Relaxed surfaces of MgCdI4 (R-3m)

Miller indices refer to the conventional cell with roughly a = 4.3 Å, c = 45.3 Å. A slab's termination, or an adsorbate's site, needn't be the most stable one. Unless it was free, the lattice is the bulk crystal's, which may come from another functional.

A (0001) slab (1 Cd, 4 I and 1 Mg atoms), relaxed in r2SCAN+rVV10 with the first 2 atoms held:
6
Lattice="4.2004 0 0 -2.1002 3.6377 0 0 0 24.6663" pbc="T T F"
I 2.1 1.213 10.669
I 0 2.425 14.171
I 0 0 7.19
Cd 0 2.425 8.93
Mg 0 0 15.824
I 2.1 1.213 17.476

A (0 1 -1 14) slab (5 Cd, 20 I and 5 Mg atoms), relaxed in r2SCAN+rVV10:
30
Lattice="4.2004 0 0 0 21.8696 0 0 0 27.7832" pbc="T T F"
I 0 21.317 7.28
I 2.1 7.964 8.9
Cd 2.1 20.637 9.093
I 2.1 17.748 9.369
I 2.1 11.812 9.613
Mg 0 9.946 9.699
I 0 5.084 11.097
I 0 20.953 11.268
Cd 0 17.966 11.523
Mg 2.1 7.038 11.67
I 0 14.978 11.772
I 0 8.994 12.346
I 2.1 2.251 13.312
I 2.1 18.128 13.633
Mg 0 4.208 13.892
Cd 2.1 15.143 13.892
I 2.1 12.158 14.15
I 2.1 6.165 14.471
I 0 21.291 15.437
I 0 15.307 16.011
Mg 2.1 1.378 16.113
Cd 0 12.32 16.26
I 0 9.333 16.515
I 0 3.332 16.686
Mg 0 20.34 18.084
I 2.1 18.473 18.17
I 2.1 12.537 18.415
Cd 2.1 9.649 18.69
I 2.1 0.452 18.883
I 0 8.969 20.503

A (1 1 -2 24) slab (8 Cd, 32 I and 8 Mg atoms), relaxed in r2SCAN+rVV10:
48
Lattice="7.2753 0 0 2.4251 21.7347 0 0 0 26.3958" pbc="T T F"
I 7.525 21.191 7.119
I 7.015 10.267 7.379
I 3.783 19.009 8.418
I 3.523 8.135 8.6
Cd 2.448 21.542 8.732
Mg 4.823 10.562 8.944
I 2.199 1.331 9.444
I 2.65 12.029 9.642
Cd 6.07 20.456 9.618
Mg 1.196 9.513 9.785
I 7.346 17.616 9.806
I 7.236 6.753 9.922
I 3.675 15.853 11.214
Cd 2.434 18.56 11.221
I 3.627 5.024 11.273
Mg 4.844 7.651 11.286
I 8.359 21.362 11.26
I 6.14 10.364 11.373
I 4.804 19.779 12.389
I 7.264 3.495 12.528
Mg 1.207 6.161 12.504
I 2.458 8.798 12.456
I 7.304 14.295 12.5
Cd 6.065 17.064 12.472
I 3.604 1.835 13.94
Mg 4.856 4.472 13.892
I 6.074 7.138 13.867
Cd 2.423 15.303 13.924
I 8.459 18.073 13.895
I 3.684 12.589 14.007
I 7.198 0.269 15.022
Mg 1.219 2.982 15.11
I 2.436 5.609 15.123
I 7.404 11.006 15.135
Cd 6.054 13.808 15.175
I 4.813 16.515 15.182
I 6.103 3.88 16.474
Mg 4.867 1.12 16.61
I 8.418 14.752 16.59
Cd 2.418 11.912 16.777
I 5.838 20.339 16.753
I 3.864 9.302 16.952
Mg 1.239 0.071 17.452
Cd 6.04 10.826 17.664
I 2.54 2.498 17.796
I 4.705 13.359 17.978
I 6.323 0.366 19.016
I 8.238 11.177 19.277
